Relaxed structures: BaPbSO6

In BaPbSO6, every Pb atom was replaced by Si or Sn. Each began in the structure of BaPbSO6, and the atoms and the lattice relaxed within its symmetry.

BaPbSO6 (F-43m), relaxed in PBEsol (Quantum ESPRESSO):
{"group": "F-43m", "cell": {"a": 8.183}, "sites": [["Ba", "4c", 0.25, 0.25, 0.25], ["O", "24f", 0, 0, 0.2009], ["Pb", "4b", 0, 0, 0.5], ["S", "4a", 0, 0, 0]]}

BaPbSO6 (F-43m), relaxed in r2SCAN (VASP):
{"group": "F-43m", "cell": {"a": 8.217}, "sites": [["Ba", "4c", 0.25, 0.25, 0.25], ["O", "24f", 0, 0, 0.2], ["Pb", "4b", 0, 0, 0.5], ["S", "4a", 0, 0, 0]]}

BaPbSO6 (F-43m), relaxed in LDA (SIESTA):
{"group": "F-43m", "cell": {"a": 8.119}, "sites": [["Ba", "4c", 0.25, 0.25, 0.25], ["O", "24f", 0, 0, 0.2032], ["Pb", "4b", 0, 0, 0.5], ["S", "4a", 0, 0, 0]]}

BaSiSO6 (F-43m), unstable to distortion according to a learned potential, relaxed in PBEsol (Quantum ESPRESSO):
{"group": "F-43m", "cell": {"a": 7.213}, "sites": [["Ba", "4c", 0.25, 0.25, 0.25], ["O", "24f", 0, 0, 0.2412], ["S", "4a", 0, 0, 0], ["Si", "4b", 0, 0, 0.5]]}

BaSiSO6 (F-43m), unstable to distortion according to a learned potential, relaxed in r2SCAN (VASP):
{"group": "F-43m", "cell": {"a": 7.222}, "sites": [["Ba", "4c", 0.25, 0.25, 0.25], ["O", "24f", 0, 0, 0.2411], ["S", "4a", 0, 0, 0], ["Si", "4b", 0, 0, 0.5]]}

BaSiSO6 (F-43m), unstable to distortion according to a learned potential, relaxed in LDA (SIESTA):
{"group": "F-43m", "cell": {"a": 7.222}, "sites": [["Ba", "4c", 0.25, 0.25, 0.25], ["O", "24f", 0, 0, 0.2426], ["S", "4a", 0, 0, 0], ["Si", "4b", 0, 0, 0.5]]}

BaSnSO6 (F-43m), unstable to distortion according to a learned potential, relaxed in PBEsol (Quantum ESPRESSO):
{"group": "F-43m", "cell": {"a": 7.599}, "sites": [["Ba", "4c", 0.25, 0.25, 0.25], ["O", "24f", 0, 0, 0.2239], ["S", "4a", 0, 0, 0], ["Sn", "4b", 0, 0, 0.5]]}

BaSnSO6 (F-43m), unstable to distortion according to a learned potential, relaxed in r2SCAN (VASP):
{"group": "F-43m", "cell": {"a": 7.589}, "sites": [["Ba", "4c", 0.25, 0.25, 0.25], ["O", "24f", 0, 0, 0.2244], ["S", "4a", 0, 0, 0], ["Sn", "4b", 0, 0, 0.5]]}

BaSnSO6 (F-43m), unstable to distortion according to a learned potential, relaxed in LDA (SIESTA):
{"group": "F-43m", "cell": {"a": 7.602}, "sites": [["Ba", "4c", 0.25, 0.25, 0.25], ["O", "24f", 0, 0, 0.2244], ["S", "4a", 0, 0, 0], ["Sn", "4b", 0, 0, 0.5]]}
